Relaxed structures: Ti7Nb3Ga3Sb3

One point defect at a time was put into Ti7Nb3Ga3Sb3: Ti vacancy (8-fold site); Ga-on-Sb antisite. The perfect cell has 32 atoms. Its lattice was held, and the atoms relaxed.

A neutral Ti vacancy (8-fold site) in Ti7Nb3Ga3Sb3 (P-62m), 32-atom cell, relaxed in r2SCAN:
{"group": "P3", "cell": {"a": 7.843, "c": 10.568}, "sites": [["Ga", "3d", 0.0005, 0.3877, 0.749], ["Ga", "3d", 0.0032, 0.3948, 0.2461], ["Nb", "3d", 0.2371, 0.2339, 0.2567], ["Nb", "3d", 0.2572, 0.2563, 0.7549], ["Sb", "3d", 0.0015, 0.5976, 0.5003], ["Sb", "3d", 0.0149, 0.6015, 0.0104], ["Ti", "1b", "1/3", "2/3", 0.36], ["Ti", "1b", "1/3", "2/3", 0.6282], ["Ti", "1b", "1/3", "2/3", 0.8671], ["Ti", "1c", "2/3", "1/3", 0.1293], ["Ti", "1c", "2/3", "1/3", 0.37], ["Ti", "1c", "2/3", "1/3", 0.6321], ["Ti", "1c", "2/3", "1/3", 0.873], ["Ti", "3d", 0.2281, 0.0071, 0.989], ["Ti", "3d", 0.2295, 0.0008, 0.4967]]}

A neutral Ti vacancy (8-fold site) in Ti7Nb3Ga3Sb3 (P-62m), 32-atom cell, relaxed in PBEsol:
{"group": "P3", "cell": {"a": 7.782, "c": 10.481}, "sites": [["Ga", "3d", 0.0002, 0.3886, 0.7491], ["Ga", "3d", 0.0035, 0.3959, 0.2456], ["Nb", "3d", 0.2351, 0.2317, 0.2568], ["Nb", "3d", 0.2554, 0.2549, 0.7551], ["Sb", "3d", 0.0011, 0.598, 0.5002], ["Sb", "3d", 0.0168, 0.6024, 0.0109], ["Ti", "1b", "1/3", "2/3", 0.3605], ["Ti", "1b", "1/3", "2/3", 0.6281], ["Ti", "1b", "1/3", "2/3", 0.8663], ["Ti", "1c", "2/3", "1/3", 0.1287], ["Ti", "1c", "2/3", "1/3", 0.3694], ["Ti", "1c", "2/3", "1/3", 0.6325], ["Ti", "1c", "2/3", "1/3", 0.8736], ["Ti", "3d", 0.2288, 0.0084, 0.9896], ["Ti", "3d", 0.2306, 0.0005, 0.4959]]}

A neutral Ga-on-Sb antisite in Ti7Nb3Ga3Sb3 (P-62m), 32-atom cell, relaxed in r2SCAN:
{"group": "Amm2", "cell": {"a": 10.568, "b": 13.585, "c": 7.843}, "sites": [["Ga", "2a", 0, 0, 0.593], ["Ga", "4c", 0.2487, 0, 0.3904], ["Ga", "8f", 0.2478, 0.1951, 0.8059], ["Nb", "4c", 0.236, 0, 0.7458], ["Nb", "8f", 0.2568, 0.1235, 0.1241], ["Sb", "2b", 0.5, 0, 0.6065], ["Sb", "4d", 0, 0.1979, 0.1924], ["Sb", "4e", 0.5, 0.2035, 0.2066], ["Ti", "2a", 0, 0, 0.2454], ["Ti", "2b", 0.5, 0, 0.2355], ["Ti", "4d", 0, 0.1105, 0.8681], ["Ti", "4e", 0.5, 0.1147, 0.8944], ["Ti", "8f", 0.1279, 0.1618, 0.4994], ["Ti", "8f", 0.369, 0.1669, 0.5017]]}

A neutral Ga-on-Sb antisite in Ti7Nb3Ga3Sb3 (P-62m), 32-atom cell, relaxed in PBEsol:
{"group": "Amm2", "cell": {"a": 10.481, "b": 13.479, "c": 7.782}, "sites": [["Ga", "2a", 0, 0, 0.5937], ["Ga", "4c", 0.2487, 0, 0.391], ["Ga", "8f", 0.2477, 0.1956, 0.8055], ["Nb", "4c", 0.2366, 0, 0.7467], ["Nb", "8f", 0.2564, 0.1228, 0.1234], ["Sb", "2b", 0.5, 0, 0.6063], ["Sb", "4d", 0, 0.198, 0.193], ["Sb", "4e", 0.5, 0.2033, 0.2059], ["Ti", "2a", 0, 0, 0.2442], ["Ti", "2b", 0.5, 0, 0.2366], ["Ti", "4d", 0, 0.1109, 0.8691], ["Ti", "4e", 0.5, 0.1147, 0.8937], ["Ti", "8f", 0.1278, 0.162, 0.4998], ["Ti", "8f", 0.3687, 0.1669, 0.5015]]}
